Relaxed surfaces of PtFe3 (Pm-3m)

Miller indices refer to the conventional cell with roughly a = 3.8 Å. A slab's termination, or an adsorbate's site, needn't be the most stable one. Unless it was free, the lattice is the bulk crystal's, which may come from another functional.

A (111) slab with FePt3 beyond the crystal's formula (Fe13Pt7, net moment 42.3 μB), relaxed in r2SCAN:
20
Lattice="5.2974 0 0 2.6487 4.5877 0 0 0 22.8706" pbc="T T F"
Fe 6.509 2.22 7.04
Fe 5.177 4.527 7.04
Pt 7.83 4.521 7.135
Pt 3.818 2.205 7.154
Fe 1.509 0.871 9.183
Fe 4.13 0.823 9.318
Pt 5.408 3.122 9.264
Fe 2.778 3.165 9.318
Pt 2.649 1.529 11.435
Fe 5.297 1.529 11.435
Fe 3.973 3.823 11.435
Fe 6.622 3.823 11.435
Fe 6.465 2.235 13.553
Fe 5.168 4.481 13.553
Pt 7.836 4.524 13.607
Fe 3.789 2.187 13.688
Pt 1.479 0.854 15.717
Pt 5.413 3.125 15.735
Fe 4.086 0.838 15.831
Fe 2.769 3.119 15.831

A (111) slab with Pt8 beyond the crystal's formula (Fe24Pt16, net moment 79.7 μB), relaxed in r2SCAN:
40
Lattice="5.2974 0 0 0 9.1754 0 0 0 22.8706" pbc="T T F"
Fe 5.241 4.68 7.042
Pt 3.965 6.938 7.008
Pt 2.56 0.045 7.056
Pt 5.218 0.086 7.116
Fe 3.814 2.347 7.076
Pt 2.603 4.657 7.095
Fe 1.328 6.975 7.099
Pt 1.119 2.448 7.182
Fe 4.173 3.779 9.152
Fe 2.666 6.186 9.207
Fe 3.902 8.397 9.188
Fe 0.085 1.524 9.311
Fe 1.518 3.931 9.327
Pt 0.019 6.155 9.256
Fe 1.286 8.506 9.306
Pt 2.726 1.565 9.355
Fe 3.835 5.297 11.297
Fe 4.091 0.693 11.428
Pt 0 3.058 11.435
Fe 2.649 3.058 11.435
Fe 1.207 5.424 11.443
Fe 0 7.646 11.435
Pt 2.649 7.646 11.435
Fe 1.462 0.82 11.573
Fe 3.779 2.186 13.543
Pt 2.571 4.552 13.516
Fe 5.213 4.593 13.56
Fe 4.011 6.786 13.565
Pt 5.279 9.138 13.614
Fe 1.124 2.338 13.719
Fe 1.396 6.896 13.683
Fe 2.632 9.106 13.664
Pt 4.179 3.669 15.688
Fe 0.056 1.437 15.829
Pt 2.694 1.46 15.776
Fe 1.484 3.77 15.794
Pt 0.079 6.031 15.754
Pt 2.737 6.072 15.814
Fe 3.97 8.317 15.771
Pt 1.332 8.354 15.862

A (111) slab with Fe2Pt6 beyond the crystal's formula (Fe11Pt9, net moment 36.6 μB), relaxed in r2SCAN:
20
Lattice="5.2974 0 0 2.6487 4.5877 0 0 0 22.8706" pbc="T T F"
Pt 1.339 2.289 7.025
Pt 3.959 2.289 7.025
Fe 2.649 0.01 7.078
Pt 5.297 0.006 7.083
Fe 1.333 0.834 9.228
Fe 3.964 0.834 9.228
Fe 2.649 3.057 9.185
Pt 5.297 3.134 9.327
Pt 2.649 1.529 11.435
Fe 5.297 1.529 11.435
Fe 3.973 3.823 11.435
Fe 6.622 3.823 11.435
Pt 2.649 4.512 13.544
Fe 1.333 2.224 13.642
Fe 3.964 2.224 13.642
Fe 2.649 0.002 13.686
Pt 1.339 0.77 15.846
Pt 3.959 0.77 15.846
Fe 2.649 3.048 15.793
Pt 5.297 3.053 15.788

A (111) slab with Pt8 beyond the crystal's formula (Fe9Pt11, net moment 31.5 μB), relaxed in r2SCAN:
20
Lattice="5.2974 0 0 2.6487 4.5877 0 0 0 22.8706" pbc="T T F"
Pt 0 0 7.041
Pt 2.649 0.01 6.991
Pt 1.333 2.289 6.991
Pt 3.965 2.289 6.991
Fe 1.349 0.779 9.169
Fe 3.948 0.779 9.169
Fe 2.649 3.03 9.169
Pt 5.297 3.058 9.385
Pt 2.649 1.529 11.435
Fe 5.297 1.529 11.435
Fe 3.973 3.823 11.435
Fe 6.622 3.823 11.435
Pt 0 0 13.486
Fe 2.649 0.029 13.701
Fe 1.349 2.279 13.701
Fe 3.948 2.279 13.701
Pt 5.297 3.058 15.83
Pt 1.333 0.769 15.88
Pt 3.965 0.769 15.88
Pt 2.649 3.049 15.88
